Relaxed crystal structures

CeYN2 (R-3m), relaxed in r2SCAN:
{"group": "R-3m", "cell": {"a": 3.523, "c": 17.332}, "sites": [["Y", "3a", 0, 0, 0], ["Ce", "3b", 0, 0, 0.5], ["N", "6c", 0, 0, 0.2517]]}

CeYN2 (R-3m), relaxed in PBEsol:
{"group": "R-3m", "cell": {"a": 3.481, "c": 17.056}, "sites": [["Y", "3a", 0, 0, 0], ["Ce", "3b", 0, 0, 0.5], ["N", "6c", 0, 0, 0.2504]]}

YPuN2 (R-3m), relaxed in r2SCAN:
{"group": "R-3m", "cell": {"a": 3.478, "c": 17.107}, "sites": [["Y", "3a", 0, 0, 0], ["Pu", "3b", 0, 0, 0.5], ["N", "6c", 0, 0, 0.2498]]}

CePmN2 (R-3m), relaxed in r2SCAN:
{"group": "R-3m", "cell": {"a": 3.596, "c": 35.242}, "sites": [["Pm", "6c", 0, 0, 0.3743], ["Ce", "6c", 0, 0, 0.1245], ["N", "3a", 0, 0, 0], ["N", "3b", 0, 0, 0.5], ["N", "6c", 0, 0, 0.2478]]}

CePmN2 (R-3m), relaxed in r2SCAN:
{"group": "R-3m", "cell": {"a": 3.592, "c": 17.615}, "sites": [["Pm", "3a", 0, 0, 0], ["Ce", "3b", 0, 0, 0.5], ["N", "6c", 0, 0, 0.2473]]}

CePmN2 (Fd-3m), relaxed in r2SCAN:
{"group": "Fd-3m", "origin": 2, "cell": {"a": 10.154}, "sites": [["Ce", "16c", 0, 0, 0], ["Pm", "16d", 0.5, 0.5, 0.5], ["N", "32e", 0.247, 0.247, 0.247]]}
